Relaxed structures from a DFT study of one Mo atom on free-standing graphene with a single C vacancy

They can include metastable forms and reference structures, such as a clean host or a free molecule. Learned potentials proposed many of the starting structures, and made any amorphous part.

A slab (C71Mo), relaxed in r2SCAN+rVV10:
72
Lattice="14.7285 0 0 -7.3642 12.7552 0 0 0 14" pbc="T T F"
C 7.36 0.001 6.04
C 7.361 1.417 6.048
C 8.588 3.542 6.041
C 9.815 4.25 6.048
C 7.36 4.251 6.031
C -2.459 5.671 6.045
C 4.907 5.667 6.05
C 7.361 5.668 6.042
C 9.815 5.668 6.028
C -1.231 6.378 6.034
C 1.225 6.378 6.043
C 3.68 6.376 6.043
C 8.587 6.377 6.049
C 11.042 6.376 6.023
C -3.684 7.792 6.044
C -1.23 7.794 6.004
C 1.224 7.794 6.007
C -2.457 8.502 6.032
C -0.003 8.503 5.998
C 2.451 8.502 6.032
C -0.003 9.92 6.005
C -1.23 10.629 6.04
C 1.223 10.629 6.03
C 1.221 12.046 6.049
C 9.807 0 6.127
C 9.815 1.417 6.129
C 6.132 2.126 6.076
C 8.589 2.126 6.057
C 6.134 3.542 6.059
C 11.042 3.543 6.127
C 4.906 4.25 6.077
C 12.265 4.258 6.13
C -0.003 5.67 6.081
C 2.453 5.67 6.066
C 6.134 6.377 6.059
C 3.677 7.791 6.051
C 6.134 7.793 6.131
C 8.588 7.793 6.127
C 4.903 8.495 6.129
C 9.819 8.495 6.129
C -2.456 9.919 6.079
C 2.45 9.919 6.067
C -1.228 12.046 6.063
C 4.915 0 6.155
C 4.907 1.417 6.161
C 11.044 2.124 6.22
C 3.68 3.543 6.162
C -0.003 4.262 6.214
C 2.457 4.258 6.158
C 7.361 8.504 6.22
C -3.677 10.623 6.211
C 3.67 10.624 6.192
C 3.678 2.125 6.256
C -1.239 3.56 6.265
C 1.232 3.56 6.282
C -4.902 9.904 6.263
C 4.895 9.904 6.251
C -3.666 12.044 6.28
C 3.66 12.044 6.251
C 12.258 1.423 6.449
C 7.361 9.906 6.449
C 2.463 1.423 6.479
C -1.246 2.167 6.517
C 1.237 2.167 6.534
C -6.112 10.595 6.516
C 6.105 10.596 6.506
C -4.871 12.745 6.533
C 4.863 12.746 6.506
C -0.006 1.56 6.842
C -6.018 11.971 6.841
C 6.008 11.973 6.826
Mo 7.352 12.75 8.002
